Relaxed structures from a DFT study of F at the Σ5 (001) twist grain boundary in fcc Ir

They can include metastable forms and reference structures, such as a clean host or a free molecule. Learned potentials proposed many of the starting structures, and made any amorphous part.

A periodic cell (1 F and 139 Ir atoms), relaxed in r2SCAN with the first 20 atoms held:
140
Lattice="6.0794 6.0794 0 -6.0794 6.0794 0 -1.2228 -2.4329 27.4378" pbc="T T T"
Ir -0.001 0.001 0.864
Ir -0.001 6.08 0.864
Ir -1.23 2.445 1.172
Ir 1.23 3.635 1.172
Ir -2.444 4.85 1.172
Ir 3.635 4.849 1.172
Ir -3.634 7.31 1.171
Ir 2.445 7.31 1.171
Ir -1.23 8.524 1.172
Ir 1.23 9.714 1.172
Ir -1.815 -0.624 26.271
Ir -0.621 1.839 26.271
Ir -3.026 3.052 26.274
Ir 3.053 3.052 26.274
Ir -5.492 4.243 26.271
Ir 0.587 4.243 26.271
Ir -1.815 5.455 26.271
Ir -0.621 7.919 26.271
Ir -4.259 6.686 26.572
Ir 1.82 6.686 26.572
Ir 0.607 1.809 3
Ir -3.037 3.038 3.04
Ir 3.041 3.039 3.039
Ir -0.602 4.267 3.001
Ir -4.264 5.471 3.002
Ir 1.816 5.471 3.002
Ir -1.809 6.684 3.001
Ir 4.272 6.683 3.002
Ir 0.608 7.887 3
Ir -0.603 10.346 3.001
Ir 0.006 -0.004 4.939
Ir -1.2 2.43 4.94
Ir 1.209 3.64 4.939
Ir -2.429 4.871 4.939
Ir 3.65 4.871 4.939
Ir 0.005 6.076 4.937
Ir -3.639 7.281 4.937
Ir 2.439 7.281 4.94
Ir -1.2 8.51 4.937
Ir 1.209 9.721 4.94
Ir 0.63 1.817 6.861
Ir -3.032 3.034 6.859
Ir 3.047 3.032 6.862
Ir -0.613 4.255 6.857
Ir 1.828 5.449 6.861
Ir -4.257 5.455 6.854
Ir -1.814 6.696 6.863
Ir 4.264 6.694 6.861
Ir 0.627 7.893 6.859
Ir -0.618 10.33 6.861
Ir 0.01 -0.007 8.774
Ir -1.199 2.423 8.785
Ir 1.219 3.634 8.784
Ir -2.424 4.864 8.777
Ir 3.651 4.862 8.784
Ir 0.007 6.067 8.776
Ir -3.633 7.279 8.787
Ir 2.435 7.278 8.782
Ir -1.199 8.507 8.787
Ir 1.218 9.723 8.782
Ir -1.808 0.603 10.707
Ir 0.61 1.788 10.716
Ir -3.03 3.034 10.679
Ir 3.052 3.026 10.728
Ir -0.585 4.253 10.725
Ir -4.255 5.453 10.706
Ir 1.82 5.475 10.72
Ir -1.79 6.671 10.724
Ir 0.627 7.884 10.715
Ir -0.588 10.336 10.719
Ir 1.18 3.637 12.514
Ir 3.688 4.885 12.52
Ir -3.628 7.244 12.529
Ir -1.201 8.505 12.543
Ir -1.228 2.431 12.551
Ir -4.836 3.63 12.557
Ir -2.435 4.828 12.556
Ir 2.459 7.304 12.563
Ir 0.016 -0.006 12.855
Ir 0.006 6.076 12.856
F 2.489 3.334 14.265
Ir -3.043 3.043 14.606
Ir -0.596 1.818 14.908
Ir -5.513 4.281 14.895
Ir 0.566 4.265 14.909
Ir -1.794 5.499 14.895
Ir 4.245 5.517 14.864
Ir -4.275 6.669 14.865
Ir 1.791 6.672 14.896
Ir -0.621 7.926 14.873
Ir -2.446 1.23 16.729
Ir 1.217 2.426 16.747
Ir -1.245 3.657 16.73
Ir -3.665 4.864 16.719
Ir -2.451 7.328 16.697
Ir 1.209 8.519 16.721
Ir -1.262 9.74 16.695
Ir -0.013 0.007 16.765
Ir 2.423 4.875 16.756
Ir -0.013 6.102 16.769
Ir 3.033 3.044 18.64
Ir -1.844 -0.601 18.661
Ir -0.622 1.836 18.666
Ir -3.052 3.05 18.659
Ir -5.481 4.256 18.66
Ir 0.596 4.255 18.66
Ir -1.847 5.479 18.66
Ir -4.255 6.691 18.662
Ir 1.817 6.702 18.675
Ir -0.62 7.92 18.652
Ir -0.008 -0.002 20.591
Ir -2.429 1.235 20.581
Ir -4.879 2.422 20.582
Ir 1.2 2.431 20.579
Ir -1.231 3.669 20.573
Ir -3.665 4.867 20.58
Ir 2.426 4.871 20.58
Ir -0.009 6.079 20.59
Ir -2.438 7.309 20.579
Ir -1.224 9.738 20.573
Ir -1.828 -0.592 22.504
Ir -0.617 1.821 22.504
Ir -3.06 3.045 22.499
Ir 3.021 3.047 22.495
Ir -5.468 4.255 22.505
Ir 0.611 4.257 22.502
Ir -1.833 5.486 22.503
Ir -4.262 6.692 22.509
Ir 1.817 6.69 22.509
Ir -0.619 7.897 22.504
Ir 0.007 0.004 24.448
Ir -2.45 1.217 24.443
Ir -4.866 2.423 24.441
Ir 1.212 2.427 24.439
Ir -1.224 3.648 24.4
Ir -3.654 4.874 24.44
Ir 2.428 4.875 24.438
Ir 0.005 6.082 24.448
Ir -2.452 7.297 24.442
Ir -1.223 9.727 24.399

A periodic cell (1 F and 139 Ir atoms), relaxed in r2SCAN with the first 20 atoms held:
140
Lattice="6.0794 6.0794 0 -6.0794 6.0794 0 -1.2228 -2.4329 27.4378" pbc="T T T"
Ir -0.001 0.001 0.864
Ir -0.001 6.08 0.864
Ir -1.23 2.445 1.172
Ir 1.23 3.635 1.172
Ir -2.444 4.85 1.172
Ir 3.635 4.849 1.172
Ir -3.634 7.31 1.171
Ir 2.445 7.31 1.171
Ir -1.23 8.524 1.172
Ir 1.23 9.714 1.172
Ir -1.815 -0.624 26.271
Ir -0.621 1.839 26.271
Ir -3.026 3.052 26.274
Ir 3.053 3.052 26.274
Ir -5.492 4.243 26.271
Ir 0.587 4.243 26.271
Ir -1.815 5.455 26.271
Ir -0.621 7.919 26.271
Ir -4.259 6.686 26.572
Ir 1.82 6.686 26.572
Ir 0.607 1.813 3.006
Ir -3.04 3.041 3.046
Ir 3.04 3.04 3.042
Ir -0.606 4.269 3.004
Ir -4.266 5.473 3.005
Ir 1.814 5.475 3.007
Ir -1.813 6.687 3.006
Ir 4.272 6.686 3.001
Ir 0.606 7.889 3.003
Ir -0.604 10.345 3.006
Ir 0 -0.001 4.942
Ir 1.206 3.644 4.942
Ir 3.641 4.876 4.942
Ir 0.003 6.084 4.942
Ir -3.641 7.287 4.943
Ir -1.207 8.52 4.943
Ir -1.209 2.424 4.954
Ir -2.424 4.872 4.954
Ir 2.426 7.291 4.951
Ir 1.209 9.734 4.955
Ir 0.626 1.823 6.865
Ir -3.04 3.041 6.863
Ir 3.038 3.043 6.908
Ir -0.613 4.254 6.873
Ir -4.25 5.473 6.88
Ir 1.819 5.457 6.867
Ir -1.819 6.705 6.866
Ir 4.254 6.694 6.874
Ir 0.596 7.912 6.894
Ir -0.626 10.343 6.864
Ir 0 0.001 8.792
Ir -1.203 2.423 8.788
Ir 1.19 3.65 8.789
Ir -2.422 4.869 8.788
Ir 3.648 4.908 8.779
Ir 0.006 6.075 8.792
Ir -3.663 7.258 8.777
Ir 2.428 7.288 8.791
Ir -1.177 8.513 8.782
Ir 1.216 9.736 8.79
F 3.263 2.902 10.398
Ir -1.832 0.584 10.731
Ir 0.59 1.804 10.732
Ir -3.034 3.036 10.682
Ir -0.576 4.246 10.734
Ir -4.238 5.494 10.735
Ir 1.81 5.485 10.729
Ir -1.77 6.617 10.749
Ir 0.588 7.916 10.736
Ir -0.548 10.388 10.745
Ir 1.315 3.623 12.506
Ir 3.631 4.77 12.511
Ir -3.616 7.384 12.517
Ir -1.297 8.532 12.525
Ir -1.23 2.434 12.561
Ir -4.827 3.637 12.568
Ir -2.434 4.83 12.569
Ir 2.449 7.316 12.563
Ir 0.007 -0.005 12.83
Ir 0.016 6.068 12.834
Ir -3.041 3.036 14.605
Ir 3.033 3.042 14.57
Ir 0.584 4.266 14.844
Ir 4.268 5.494 14.84
Ir -4.273 6.662 14.835
Ir -0.589 7.885 14.843
Ir -0.606 1.806 14.889
Ir -5.482 4.267 14.889
Ir -1.81 5.477 14.888
Ir 1.804 6.677 14.884
Ir -0.002 0 16.734
Ir -2.436 1.216 16.713
Ir 1.231 2.425 16.7
Ir -1.223 3.645 16.71
Ir 2.426 4.847 16.703
Ir -3.652 4.859 16.713
Ir -0.002 6.079 16.735
Ir -2.433 7.306 16.703
Ir 1.22 8.508 16.712
Ir -1.234 9.727 16.698
Ir -1.84 -0.609 18.642
Ir -0.607 1.829 18.646
Ir -3.043 3.038 18.641
Ir 3.036 3.037 18.637
Ir -5.477 4.245 18.646
Ir 0.607 4.241 18.643
Ir -1.836 5.473 18.646
Ir -4.246 6.684 18.649
Ir -0.611 7.913 18.642
Ir 1.83 6.682 18.654
Ir -0.001 -0.009 20.578
Ir -2.428 1.223 20.57
Ir -4.874 2.421 20.57
Ir 1.207 2.421 20.573
Ir -1.22 3.654 20.563
Ir -3.651 4.863 20.57
Ir 2.429 4.861 20.572
Ir -0.002 6.071 20.577
Ir -2.429 7.303 20.571
Ir -1.22 9.733 20.565
Ir -1.825 -0.599 22.497
Ir -0.614 1.814 22.496
Ir -3.054 3.042 22.49
Ir 3.026 3.042 22.491
Ir -5.463 4.25 22.496
Ir 0.617 4.251 22.496
Ir -1.825 5.48 22.495
Ir -4.258 6.687 22.502
Ir 1.822 6.687 22.5
Ir -0.614 7.892 22.497
Ir 0.008 0 24.442
Ir -2.448 1.215 24.439
Ir -4.865 2.422 24.436
Ir 1.215 2.422 24.437
Ir -1.22 3.645 24.396
Ir -3.65 4.872 24.435
Ir 2.429 4.873 24.435
Ir 0.008 6.08 24.442
Ir -2.448 7.294 24.439
Ir -1.22 9.725 24.396

A periodic cell (1 F and 140 Ir atoms), relaxed in r2SCAN with the first 20 atoms held:
141
Lattice="6.0794 6.0794 0 -6.0794 6.0794 0 -1.2228 -2.4329 27.4378" pbc="T T T"
Ir -0.001 0.001 0.864
Ir -0.001 6.08 0.864
Ir -1.23 2.445 1.172
Ir 1.23 3.635 1.172
Ir -2.444 4.85 1.172
Ir 3.635 4.849 1.172
Ir -3.634 7.31 1.171
Ir 2.445 7.31 1.171
Ir -1.23 8.524 1.172
Ir 1.23 9.714 1.172
Ir -1.815 -0.624 26.271
Ir -0.621 1.839 26.271
Ir -3.026 3.052 26.274
Ir 3.053 3.052 26.274
Ir -5.492 4.243 26.271
Ir 0.587 4.243 26.271
Ir -1.815 5.455 26.271
Ir -0.621 7.919 26.271
Ir -4.259 6.686 26.572
Ir 1.82 6.686 26.572
Ir 0.611 1.82 2.992
Ir -3.033 3.048 3.03
Ir 3.045 3.048 3.03
Ir -0.597 4.281 2.991
Ir -4.261 5.482 2.994
Ir 1.817 5.484 2.993
Ir -1.803 6.695 2.99
Ir 4.276 6.694 2.99
Ir 0.612 7.901 2.99
Ir -0.599 10.359 2.99
Ir 0.014 0.022 4.924
Ir -1.191 2.456 4.925
Ir 1.217 3.663 4.92
Ir -2.423 4.894 4.92
Ir 3.66 4.896 4.919
Ir 0.011 6.098 4.924
Ir -3.63 7.302 4.92
Ir 2.447 7.304 4.92
Ir -1.192 8.533 4.924
Ir 1.215 9.744 4.922
Ir 0.641 1.849 6.836
Ir -3.027 3.069 6.834
Ir 3.062 3.067 6.834
Ir -0.605 4.291 6.838
Ir -4.24 5.484 6.838
Ir 1.842 5.486 6.831
Ir -1.802 6.73 6.838
Ir 4.277 6.734 6.834
Ir 0.639 7.926 6.834
Ir -0.604 10.366 6.835
Ir -1.187 2.48 8.741
Ir 1.251 3.675 8.733
Ir 3.673 4.925 8.74
Ir 0.024 6.107 8.75
Ir 0.021 0.039 8.751
Ir -2.416 4.912 8.756
Ir -3.618 7.325 8.757
Ir 2.447 7.328 8.751
Ir -1.176 8.549 8.759
Ir 1.226 9.759 8.76
Ir -3.007 3.076 10.647
Ir 3.08 3.106 10.634
Ir -1.802 0.662 10.668
Ir 0.612 1.873 10.663
Ir -0.559 4.308 10.669
Ir -4.247 5.517 10.662
Ir 1.833 5.525 10.684
Ir -1.76 6.735 10.674
Ir 0.643 7.942 10.7
Ir -0.575 10.393 10.68
Ir -3.627 7.388 12.429
Ir -1.195 2.487 12.519
Ir 1.263 3.658 12.521
Ir -2.342 4.879 12.479
Ir 3.658 4.926 12.499
Ir 2.462 7.351 12.543
Ir -1.191 8.569 12.536
Ir -4.827 3.713 12.554
Ir -0.079 0.099 12.793
Ir 0.042 6.097 12.848
Ir -4.026 5.644 14.186
Ir 3.147 3.255 14.436
Ir -3.094 3.05 14.586
Ir -0.699 1.814 14.896
Ir -5.711 4.08 14.948
Ir 0.65 4.183 14.912
Ir -1.651 5.392 14.92
Ir 4.262 5.506 14.922
Ir 1.79 6.656 14.883
Ir -0.68 7.793 14.92
F -3.922 7.535 15.15
Ir -2.465 1.199 16.744
Ir -3.68 4.823 16.732
Ir -0.033 -0.027 16.761
Ir 1.098 2.416 16.85
Ir -1.246 3.605 16.779
Ir 2.407 4.806 16.754
Ir 0.021 6.011 16.801
Ir 1.182 8.452 16.754
Ir -1.325 9.653 16.755
Ir -2.38 7.197 16.861
Ir -0.644 1.775 18.707
Ir -3.071 2.992 18.678
Ir 2.991 2.991 18.695
Ir -5.484 4.219 18.658
Ir 0.589 4.212 18.709
Ir -1.867 5.418 18.705
Ir 4.216 5.428 18.672
Ir -4.281 6.638 18.675
Ir 1.82 6.657 18.707
Ir -0.627 7.873 18.686
Ir -0.02 -0.042 20.618
Ir -2.447 1.204 20.607
Ir -4.897 2.393 20.596
Ir 1.185 2.386 20.617
Ir -1.241 3.624 20.602
Ir -3.673 4.83 20.61
Ir 2.424 4.836 20.603
Ir -0.022 6.037 20.605
Ir -2.45 7.277 20.61
Ir -1.23 9.708 20.588
Ir -1.839 -0.617 22.518
Ir -0.624 1.789 22.528
Ir -3.062 3.022 22.521
Ir 3.014 3.024 22.514
Ir -5.475 4.227 22.517
Ir 0.604 4.232 22.52
Ir -1.837 5.463 22.517
Ir -4.271 6.664 22.528
Ir 1.804 6.669 22.524
Ir -0.629 7.878 22.523
Ir -4.87 2.41 24.45
Ir -1.225 3.637 24.413
Ir -3.657 4.861 24.447
Ir 2.422 4.865 24.446
Ir -1.226 9.717 24.412
Ir 0.004 -0.01 24.458
Ir -2.458 1.205 24.453
Ir 1.212 2.413 24.451
Ir 0 6.071 24.454
Ir -2.457 7.283 24.451

A periodic cell (1 F and 139 Ir atoms), relaxed in r2SCAN with the first 20 atoms held:
140
Lattice="6.0794 6.0794 0 -6.0794 6.0794 0 -1.2228 -2.4329 27.4378" pbc="T T T"
Ir -0.001 0.001 0.864
Ir -0.001 6.08 0.864
Ir -1.23 2.445 1.172
Ir 1.23 3.635 1.172
Ir -2.444 4.85 1.172
Ir 3.635 4.849 1.172
Ir -3.634 7.31 1.171
Ir 2.445 7.31 1.171
Ir -1.23 8.524 1.172
Ir 1.23 9.714 1.172
Ir -1.815 -0.624 26.271
Ir -0.621 1.839 26.271
Ir -3.026 3.052 26.274
Ir 3.053 3.052 26.274
Ir -5.492 4.243 26.271
Ir 0.587 4.243 26.271
Ir -1.815 5.455 26.271
Ir -0.621 7.919 26.271
Ir -4.259 6.686 26.572
Ir 1.82 6.686 26.572
Ir 0.608 1.805 2.996
Ir -3.039 3.037 3.044
Ir 3.043 3.036 3.044
Ir -0.604 4.261 3.004
Ir -4.263 5.469 3.007
Ir 1.814 5.467 3.006
Ir -1.809 6.681 3.005
Ir 4.267 6.683 3.006
Ir 0.607 7.886 2.998
Ir -0.603 10.346 3.004
Ir 0.004 -0.005 4.944
Ir -1.203 2.426 4.944
Ir 1.207 3.635 4.946
Ir -2.431 4.868 4.947
Ir 3.649 4.867 4.943
Ir 0.004 6.068 4.944
Ir -3.638 7.278 4.942
Ir 2.437 7.276 4.943
Ir -1.199 8.505 4.944
Ir 1.207 9.72 4.943
Ir 0.629 1.811 6.864
Ir -3.05 3.028 6.874
Ir 3.047 3.029 6.869
Ir -0.619 4.231 6.872
Ir 1.828 5.446 6.866
Ir -4.251 5.462 6.873
Ir -1.803 6.686 6.874
Ir 4.262 6.69 6.866
Ir 0.626 7.89 6.86
Ir -0.619 10.329 6.866
Ir -0.002 -0.016 8.787
Ir -1.197 2.413 8.792
Ir 1.219 3.633 8.796
Ir -2.425 4.863 8.779
Ir 3.652 4.86 8.815
Ir 0.006 6.064 8.787
Ir -3.645 7.275 8.794
Ir 2.438 7.259 8.795
Ir -1.199 8.509 8.796
Ir 1.216 9.709 8.778
Ir 0.611 1.781 10.729
Ir -3.043 3.024 10.669
Ir 3.06 3.057 10.71
Ir -0.601 4.247 10.712
Ir 1.84 5.443 10.744
Ir -4.272 5.462 10.717
Ir -1.797 6.664 10.711
Ir 0.632 7.867 10.717
Ir -1.818 0.558 10.755
Ir -0.62 10.345 10.75
Ir -1.24 2.421 12.53
Ir -4.853 3.624 12.541
Ir 1.187 3.602 12.543
Ir -2.442 4.829 12.544
Ir -1.194 8.463 12.501
Ir -3.603 7.311 12.551
Ir 2.466 7.316 12.563
Ir 0.057 0.006 12.792
Ir 0.025 6.051 12.833
F 3.613 4.469 13.29
Ir -3.052 3.073 14.597
Ir 2.942 2.91 14.683
Ir 4.312 5.643 14.799
Ir -0.593 1.863 14.888
Ir -5.507 4.291 14.868
Ir 0.6 4.29 14.873
Ir -1.817 5.492 14.876
Ir -4.299 6.668 14.901
Ir 1.801 6.698 14.872
Ir -0.622 7.899 14.867
Ir -0.04 0.006 16.737
Ir -2.448 1.235 16.709
Ir 1.216 2.452 16.728
Ir -1.238 3.666 16.719
Ir -3.662 4.859 16.717
Ir 2.425 4.872 16.7
Ir -0.007 6.099 16.747
Ir -2.443 7.31 16.718
Ir 1.213 8.533 16.703
Ir -1.248 9.742 16.68
Ir -1.848 -0.595 18.648
Ir -0.616 1.844 18.65
Ir -3.052 3.052 18.648
Ir 3.032 3.056 18.647
Ir -5.489 4.263 18.644
Ir 0.596 4.26 18.648
Ir -0.622 7.927 18.644
Ir -1.851 5.486 18.652
Ir -4.258 6.695 18.658
Ir 1.827 6.701 18.651
Ir -0.01 0.002 20.582
Ir -2.439 1.231 20.578
Ir -4.88 2.434 20.57
Ir 1.2 2.432 20.576
Ir -1.223 3.661 20.567
Ir -3.658 4.875 20.576
Ir 2.421 4.874 20.574
Ir -0.009 6.088 20.572
Ir -2.435 7.318 20.579
Ir -1.227 9.745 20.567
Ir -1.83 -0.591 22.499
Ir -0.619 1.821 22.499
Ir -3.058 3.049 22.492
Ir 3.02 3.051 22.493
Ir -5.467 4.258 22.499
Ir 0.61 4.26 22.498
Ir -1.829 5.488 22.497
Ir -4.262 6.693 22.503
Ir 1.815 6.695 22.504
Ir -0.62 7.902 22.499
Ir 0.005 0.005 24.441
Ir -2.452 1.219 24.44
Ir -4.868 2.425 24.438
Ir 1.213 2.426 24.438
Ir -1.223 3.649 24.397
Ir -3.653 4.876 24.437
Ir 2.426 4.877 24.437
Ir 0.006 6.084 24.441
Ir -2.451 7.297 24.44
Ir -1.223 9.729 24.398

A periodic cell (1 F and 139 Ir atoms), relaxed in r2SCAN with the first 20 atoms held:
140
Lattice="6.0794 6.0794 0 -6.0794 6.0794 0 -1.2228 -2.4329 27.4378" pbc="T T T"
Ir -0.001 0.001 0.864
Ir -0.001 6.08 0.864
Ir -1.23 2.445 1.172
Ir 1.23 3.635 1.172
Ir -2.444 4.85 1.172
Ir 3.635 4.849 1.172
Ir -3.634 7.31 1.171
Ir 2.445 7.31 1.171
Ir -1.23 8.524 1.172
Ir 1.23 9.714 1.172
Ir -1.815 -0.624 26.271
Ir -0.621 1.839 26.271
Ir -3.026 3.052 26.274
Ir 3.053 3.052 26.274
Ir -5.492 4.243 26.271
Ir 0.587 4.243 26.271
Ir -1.815 5.455 26.271
Ir -0.621 7.919 26.271
Ir -4.259 6.686 26.572
Ir 1.82 6.686 26.572
Ir 0.601 1.81 3.004
Ir -3.042 3.041 3.044
Ir 3.036 3.038 3.043
Ir -0.607 4.266 3.006
Ir -4.27 5.472 2.999
Ir 1.808 5.473 2.997
Ir -1.812 6.686 3.005
Ir 4.263 6.687 3.006
Ir 0.604 7.893 3.005
Ir -0.611 10.347 3.006
Ir -0.008 -0.001 4.944
Ir -1.211 2.433 4.947
Ir 1.2 3.641 4.944
Ir -2.438 4.876 4.941
Ir 3.637 4.875 4.944
Ir -0.004 6.077 4.944
Ir -3.652 7.281 4.943
Ir 2.428 7.286 4.944
Ir -1.211 8.513 4.943
Ir 1.198 9.726 4.944
Ir 0.61 1.807 6.875
Ir 3.032 3.035 6.869
Ir -3.049 3.053 6.873
Ir -0.615 4.254 6.873
Ir -4.266 5.457 6.861
Ir 1.814 5.454 6.863
Ir -1.827 6.701 6.866
Ir 4.235 6.701 6.871
Ir 0.613 7.9 6.865
Ir -0.632 10.333 6.867
Ir -0.012 -0.003 8.787
Ir -1.214 2.428 8.778
Ir 1.199 3.649 8.794
Ir -2.447 4.868 8.777
Ir 3.636 4.864 8.796
Ir -0.013 6.086 8.787
Ir -3.647 7.281 8.797
Ir 2.417 7.281 8.791
Ir -1.217 8.511 8.816
Ir 1.183 9.724 8.793
Ir -1.83 0.606 10.71
Ir 0.586 1.801 10.71
Ir -3.05 3.049 10.669
Ir 3.062 3.023 10.71
Ir -0.615 4.277 10.717
Ir -4.288 5.452 10.716
Ir 1.784 5.473 10.726
Ir -0.632 10.322 10.746
Ir -1.811 6.704 10.752
Ir 0.562 7.903 10.757
Ir -1.244 2.444 12.543
Ir 1.236 3.612 12.548
Ir -2.453 4.857 12.541
Ir 3.604 4.898 12.54
Ir -3.692 7.281 12.501
Ir 2.426 7.327 12.529
Ir -4.836 3.622 12.564
Ir -0.022 -0.02 12.837
Ir 0.014 6.025 12.792
F -1.609 8.553 13.306
Ir -3.006 3.047 14.599
Ir 2.898 3.133 14.678
Ir -0.433 7.838 14.798
Ir -0.597 1.811 14.882
Ir -5.463 4.269 14.877
Ir 0.584 4.288 14.906
Ir -1.788 5.502 14.865
Ir 4.29 5.47 14.87
Ir -4.265 6.693 14.86
Ir 1.86 6.66 14.879
Ir 0.017 0.003 16.747
Ir -2.419 1.226 16.726
Ir 1.231 2.434 16.718
Ir -1.226 3.653 16.713
Ir -3.628 4.863 16.706
Ir 2.448 4.861 16.733
Ir 0.004 6.114 16.74
Ir -2.42 7.319 16.684
Ir 1.239 8.518 16.71
Ir -1.212 9.722 16.692
Ir -1.822 -0.602 18.649
Ir -3.031 3.044 18.649
Ir 3.053 3.039 18.645
Ir -5.46 4.246 18.644
Ir -1.82 5.484 18.645
Ir -0.598 7.919 18.647
Ir -0.597 1.842 18.651
Ir 0.616 4.252 18.652
Ir -4.232 6.694 18.651
Ir 1.841 6.689 18.658
Ir 0.016 -0.003 20.572
Ir -2.423 1.225 20.574
Ir -4.867 2.43 20.58
Ir 1.22 2.426 20.579
Ir -1.208 3.659 20.568
Ir -3.639 4.867 20.57
Ir 2.439 4.867 20.576
Ir 0.008 6.077 20.583
Ir -2.418 7.308 20.575
Ir -1.209 9.74 20.567
Ir -1.816 -0.594 22.499
Ir -0.607 1.817 22.497
Ir -3.047 3.045 22.492
Ir 3.034 3.047 22.492
Ir -5.457 4.257 22.499
Ir 0.622 4.254 22.498
Ir -1.819 5.484 22.499
Ir -4.25 6.692 22.504
Ir 1.829 6.69 22.504
Ir -0.607 7.896 22.5
Ir 0.012 0.003 24.442
Ir -2.444 1.217 24.439
Ir -4.861 2.425 24.437
Ir 1.218 2.424 24.438
Ir -1.218 3.648 24.397
Ir -3.647 4.876 24.438
Ir 2.432 4.874 24.437
Ir 0.012 6.082 24.442
Ir -2.444 7.297 24.439
Ir -1.217 9.727 24.397

A slab (1 F and 140 Ir atoms), relaxed in r2SCAN with the first 20 atoms held:
141
Lattice="6.0794 6.0794 0 -6.0794 6.0794 0 0 0 38.07" pbc="T T F"
Ir -0.622 1.843 17.868
Ir -3.026 3.053 17.868
Ir 3.053 3.053 17.868
Ir 0.588 4.247 17.868
Ir -1.816 5.457 17.868
Ir 4.263 5.458 17.868
Ir -0.622 7.922 17.868
Ir 0.588 10.327 17.868
Ir -4.258 6.689 18.172
Ir 1.821 6.69 18.172
Ir -1.219 3.65 19.899
Ir -1.219 9.73 19.899
Ir 0.013 1.208 20.204
Ir 2.418 2.418 20.204
Ir -4.856 4.882 20.204
Ir 1.223 4.883 20.204
Ir -2.451 6.092 20.204
Ir 3.628 6.093 20.204
Ir 0.013 7.287 20.204
Ir 2.418 8.497 20.204
F -3.65 7.906 4.898
Ir 3.074 3.125 6.432
Ir -4.295 6.607 6.431
Ir -0.644 1.827 6.506
Ir 0.584 4.274 6.505
Ir -1.805 5.456 6.505
Ir 4.254 5.492 6.5
Ir 1.823 6.698 6.505
Ir -0.577 7.906 6.507
Ir 3.035 9.116 6.507
Ir 0.603 10.319 6.5
Ir 0.013 0.013 8.301
Ir 1.216 2.432 8.292
Ir -1.221 3.645 8.327
Ir 2.428 4.847 8.302
Ir -3.653 4.886 8.303
Ir 0 6.088 8.329
Ir -2.436 7.298 8.291
Ir 3.641 7.29 8.334
Ir 1.219 8.52 8.334
Ir -1.235 9.722 8.3
Ir -0.605 1.823 10.244
Ir 3.035 3.039 10.248
Ir 0.612 4.256 10.245
Ir -1.834 5.477 10.245
Ir -0.617 7.908 10.244
Ir 4.251 5.471 10.253
Ir -4.258 6.693 10.255
Ir 1.822 6.691 10.263
Ir 3.036 9.12 10.257
Ir 0.606 10.342 10.252
Ir 1.207 2.433 12.181
Ir -1.217 3.653 12.168
Ir -3.644 4.869 12.181
Ir 2.436 4.865 12.181
Ir -0.003 6.072 12.176
Ir -2.437 7.306 12.18
Ir 3.648 7.306 12.18
Ir 1.202 8.511 12.18
Ir -1.22 9.729 12.172
Ir -0.001 12.155 12.18
Ir -0.612 1.819 14.098
Ir 3.026 3.046 14.096
Ir 0.617 4.256 14.095
Ir -1.826 5.482 14.096
Ir 4.255 5.487 14.095
Ir -4.259 6.689 14.101
Ir 1.82 6.69 14.101
Ir -0.615 7.894 14.098
Ir 3.026 9.124 14.096
Ir 0.615 10.331 14.094
Ir 1.214 2.425 16.036
Ir -1.219 3.651 15.995
Ir -3.652 4.876 16.036
Ir 2.428 4.877 16.035
Ir -6.071 6.083 16.037
Ir 0.007 6.082 16.036
Ir -2.447 7.296 16.036
Ir 3.633 7.297 16.036
Ir 1.214 8.503 16.035
Ir -1.219 9.73 15.995
Ir -1.825 1.838 22.036
Ir 0.595 3.042 22.036
Ir -3.033 4.258 22.036
Ir 3.046 4.258 22.036
Ir -0.613 5.462 22.036
Ir -1.825 7.918 22.036
Ir 0.595 9.122 22.036
Ir -0.613 11.542 22.036
Ir -4.259 6.69 22.077
Ir 1.82 6.69 22.077
Ir -0.014 1.216 23.976
Ir 2.426 2.444 23.975
Ir -1.219 3.65 23.971
Ir 1.215 4.856 23.976
Ir -2.424 6.085 23.976
Ir 3.655 6.085 23.976
Ir -0.014 7.295 23.976
Ir 2.426 8.524 23.975
Ir -1.219 9.73 23.971
Ir 1.215 10.935 23.975
Ir 0.604 3.035 25.891
Ir -3.042 4.265 25.891
Ir 3.038 4.265 25.891
Ir -0.604 5.473 25.891
Ir -4.259 6.69 25.899
Ir 1.821 6.69 25.899
Ir -1.834 7.907 25.891
Ir 4.245 7.907 25.891
Ir 0.604 9.115 25.891
Ir -0.604 11.552 25.891
Ir -0.004 1.219 27.821
Ir 2.429 2.435 27.82
Ir -1.219 3.65 27.815
Ir 1.212 4.866 27.82
Ir -2.435 6.082 27.821
Ir 3.645 6.082 27.821
Ir -0.004 7.298 27.821
Ir 2.429 8.514 27.82
Ir -1.219 9.73 27.815
Ir 1.212 10.945 27.82
Ir -1.825 1.827 29.76
Ir 0.604 3.044 29.759
Ir -3.042 4.256 29.759
Ir 3.037 4.256 29.759
Ir -0.613 5.474 29.76
Ir 5.466 5.474 29.76
Ir -4.259 6.69 29.761
Ir 1.821 6.69 29.761
Ir -1.825 7.906 29.76
Ir 0.604 9.124 29.759
Ir -0.002 1.218 31.576
Ir 2.428 2.434 31.576
Ir -1.219 3.65 31.578
Ir -4.866 4.866 31.576
Ir 1.213 4.866 31.576
Ir -2.436 6.082 31.576
Ir 3.644 6.082 31.576
Ir -0.002 7.297 31.576
Ir 2.428 8.514 31.576
Ir -1.219 9.73 31.578
